Relaxed point defects in Y2Mo4O15 (P21/c)

Each is one defect in a periodic cell, named by the atoms that it adds and removes. Nearby atoms may have rearranged, and its site needn't be the most stable one. Unless it was free, the lattice is the bulk crystal's, which may come from another functional.

Ca in place of one Y atom (CaMo16O60Y7, charge +1), loosely relaxed in r2SCAN:
84
Lattice="-4.0091 0 -10.2215 6.8183 -9.6052 0.0137 -6.8183 -9.6052 -0.0137" pbc="T T T"
O -4.099 -9.584 -10.116
Mo -6.896 -7.094 -10.145
Mo -0.1 -7.148 -10.135
O -2.351 -12.935 -9.408
O -2.298 -3.362 -9.378
O -1.078 -15.558 -9.259
O -0.027 -11.276 -9.247
O -6.931 -11.175 -9.204
O 0.701 -8.361 -9.08
O -0.976 -6.008 -9.127
O -6.145 -8.211 -8.977
O -3.727 -16.503 -8.671
Mo -3.679 -18.249 -8.65
O -3.603 -6.952 -8.633
Mo -3.651 -8.689 -8.541
O -8.815 -8.994 -8.374
O -2 -9.156 -8.258
O -4.964 -14.052 -8.154
O -4.91 -4.567 -8.131
Y -2.687 -14.566 -8.035
Y -2.594 -5.041 -7.902
Y 0.084 -9.916 -7.459
Y -6.848 -9.771 -7.421
O 2.325 -9.321 -7.251
O -4.567 -9.226 -7.151
O -0.62 -13.876 -7.028
O -0.586 -4.16 -6.935
Mo 1.064 -13.538 -6.731
Mo -5.727 -13.359 -6.749
O -5.703 -11.634 -6.74
O 1.123 -11.802 -6.64
O -3.384 -13.096 -6.339
O -3.348 -3.624 -6.264
O -1.495 -10.916 -6.151
O -1.552 -1.326 -6.221
O -2.508 -15.784 -6.138
O -2.242 -6.39 -6.026
O -0.216 -8.314 -5.893
O -7.569 -8.288 -5.7
Mo -2.498 -11.997 -5.223
O -5.419 -4.924 -5.159
Mo -2.452 -2.464 -5.228
O -5.394 -14.161 -5.019
Mo -1.782 -16.743 -4.913
Mo -1.295 -7.361 -4.919
O -3.66 -11.087 -4.274
O 3.221 -11.206 -4.243
O -1.491 -12.92 -4.109
O 3.544 -8.008 -4.059
O -1.353 -3.331 -4.135
O -2.358 -8.394 -4.001
O 2.125 -7.511 -4.015
O -0.776 -15.785 -3.865
O -0.233 -6.342 -3.801
O -5.036 -7.484 -3.676
Mo -4.907 -5.755 -3.581
Mo 1.763 -5.593 -3.566
O -3.349 -15.006 -3.345
O -3.209 -5.432 -3.318
O -6.328 -9.9 -3.022
O 0.301 -9.823 -2.88
Y -4.066 -9.409 -2.817
Ca 2.625 -9.587 -2.699
Y -1.319 -4.546 -2.254
O 1.014 -14.692 -2.225
Y -1.285 -14.163 -2.221
O 1.084 -4.908 -2.144
O 4.804 -10.064 -1.892
O -2.149 -10.192 -1.746
Mo -0.368 -0.892 -1.602
O -0.365 -12.264 -1.458
Mo -0.455 -10.516 -1.488
O -0.396 -2.636 -1.47
O 3.784 -13.184 -1.172
O -4.795 -10.919 -1.188
O -2.977 -13.181 -1.081
O 1.948 -10.927 -1.054
O -3.902 -7.965 -1.065
O 2.789 -7.902 -1.016
O -1.692 -15.897 -0.886
O -1.633 -6.248 -0.832
Mo -3.937 -12.063 -0.119
Mo 2.877 -12.095 -0.126
O 0.014 -19.144 -0.035

Ca in place of one Y atom (CaMo32O120Y15, charge -1), relaxed in r2SCAN:
168
Lattice="2.8092 -9.6052 -10.2078 -2.8092 -9.6052 10.2078 -10.8273 0 -10.2352" pbc="T T T"
O -8.478 -9.326 -17.479
O -5.576 -10.831 -16.419
Mo -6.523 -11.972 -15.467
O -7.725 -11.136 -14.549
O -6.389 -8.366 -14.307
O -9.099 -7.41 -13.869
Mo -9.036 -5.699 -13.752
O -7.352 -5.323 -13.486
O -3.533 -9.888 -13.187
Ca -8.088 -9.389 -13.057
Y -1.276 -9.384 -13.029
O -9.885 -14.698 -12.373
O -9.9 -5.069 -12.359
O -6.035 -10.179 -12.049
Mo -4.375 -10.545 -11.794
O -4.331 -12.29 -11.704
O -8.834 -10.939 -11.371
O -1.919 -10.906 -11.391
O -7 -13.183 -11.315
O -6.981 -3.57 -11.29
O -1.138 -7.994 -11.229
O -7.96 -7.942 -11.194
O -5.686 -6.251 -11.062
Mo -7.965 -12.079 -10.342
Mo -1.104 -12.069 -10.315
Mo -7.938 -2.456 -10.341
O -3.985 -9.618 -10.201
Mo -6.888 -7.123 -10.103
O -9.145 -12.976 -9.389
O -2.307 -12.937 -9.37
O -9.139 -3.329 -9.399
O -7.85 -15.637 -9.166
O -6.908 -11.219 -9.212
O -0.049 -11.214 -9.194
O -7.833 -5.997 -9.136
O -6.06 -8.311 -9.036
O 0.739 -8.306 -9.032
O -10.486 -16.548 -8.752
O -10.486 -6.936 -8.75
Mo -10.445 -18.285 -8.657
Mo -10.443 -8.675 -8.662
O -3.654 -6.944 -8.723
Mo -3.627 -8.684 -8.627
O -8.767 -18.66 -8.39
O -8.77 -9.054 -8.373
O -1.945 -9.06 -8.353
O -4.947 -14.128 -8.095
O -4.951 -4.522 -8.086
Y -9.487 -14.636 -7.933
Y -2.667 -14.627 -7.923
Y -9.483 -5.031 -7.95
Y -2.673 -5.027 -7.925
Y -6.753 -9.824 -7.438
Y 0.069 -9.824 -7.392
O -11.297 -9.326 -7.278
O -4.46 -9.333 -7.235
O -7.466 -13.863 -6.974
O -0.646 -13.871 -6.963
O -7.469 -4.251 -6.97
Mo -5.791 -13.481 -6.706
Mo -5.793 -3.878 -6.697
O 1.061 -11.755 -6.62
O -5.754 -11.744 -6.619
O -5.75 -2.141 -6.614
O -10.162 -13.1 -6.313
O -3.339 -13.103 -6.301
O -10.172 -3.535 -6.338
O -3.341 -3.502 -6.292
O -9.351 -16.016 -6.156
O -8.382 -10.821 -6.188
O -1.561 -10.826 -6.169
O -2.546 -16.023 -6.129
O -9.349 -6.425 -6.144
O -2.55 -6.415 -6.127
O -7.063 -17.726 -5.987
O -7.098 -8.147 -5.955
O -0.292 -8.131 -5.95
Mo -9.337 -11.937 -5.237
Mo -2.519 -11.944 -5.221
Mo -2.519 -2.335 -5.22
O -5.399 -14.393 -5.119
O -5.41 -4.805 -5.113
Mo -8.27 -16.856 -5.032
Mo -8.298 -7.273 -5.014
Mo -1.492 -7.263 -5.001
O -10.54 -11.066 -4.292
O -3.72 -11.074 -4.275
O -3.72 -1.463 -4.277
O -8.28 -12.781 -4.11
O -1.471 -12.803 -4.1
O -9.257 -8.39 -4.062
O -8.27 -3.214 -4.119
O -1.467 -3.182 -4.09
O -2.442 -8.383 -4.045
O -7.452 -15.684 -3.941
O -0.67 -15.712 -3.928
O -7.478 -6.11 -3.936
O -0.682 -6.087 -3.936
O -5.063 -17.061 -3.613
O -11.89 -7.472 -3.642
O -5.062 -7.468 -3.614
Mo -11.851 -5.733 -3.554
Mo -5.039 -15.322 -3.53
Mo -5.035 -5.729 -3.526
O -3.358 -14.946 -3.265
O -10.175 -5.36 -3.282
O -3.358 -5.343 -3.254
O -6.355 -9.886 -2.987
O 0.375 -9.939 -3.001
Y -10.89 -9.383 -2.839
Y -4.063 -9.39 -2.812
Y -8.162 -14.201 -2.314
Y -1.342 -14.185 -2.293
Y -8.168 -4.562 -2.312
Y -1.333 -4.582 -2.294
O -5.86 -14.675 -2.132
O -5.874 -5.092 -2.135
O -8.876 -10.149 -1.872
O -2.059 -0.535 -1.861
O -2.089 -10.163 -1.822
Mo -7.199 -10.531 -1.601
Mo -0.394 -10.545 -1.586
O -7.168 -12.268 -1.51
O -0.38 -12.292 -1.489
O -0.351 -2.652 -1.495
O -11.573 -10.897 -1.21
O -4.764 -10.911 -1.188
O -2.991 -13.202 -1.063
O -2.961 -3.585 -1.057
O -10.76 -7.994 -1.04
O -3.962 -7.991 -1.018
O -8.507 -6.267 -0.855
O -1.693 -15.877 -0.842
O -1.703 -6.269 -0.844
Mo -3.936 -12.074 -0.116
O -0.003 -19.203 -0.008
O -6.818 -9.608 -0.014
O -0.016 -9.57 -0.007
Mo -2.893 -16.747 0.103
Mo -9.703 -7.144 0.087
Mo -2.904 -7.137 0.102
O -5.137 -12.944 0.829
O -9.692 -11.21 0.992
O -2.884 -11.224 1.014
O -3.856 -6.015 1.05
O -3.846 -15.625 1.052
O -8.88 -8.31 1.159
O -2.086 -8.296 1.181
O -6.47 -6.945 1.484
Mo -6.439 -8.684 1.571
O -4.761 -9.063 1.842
O -0.948 -14.133 2.13
O -0.956 -4.53 2.101
Y -9.571 -9.826 2.805
Y -2.739 -9.826 2.804
O -7.273 -9.332 2.96
O -3.472 -13.859 3.241
Mo -1.792 -13.481 3.513
Mo -1.772 -3.888 3.504
O -1.753 -11.741 3.602
O -4.375 -10.822 4.036
O -3.102 -8.141 4.261
O -1.414 -14.381 5.098
O -1.408 -4.82 5.092
Mo -4.302 -7.269 5.206
O -5.257 -8.387 6.156
O -2.351 -9.88 7.225
Mo -3.191 -10.521 8.616
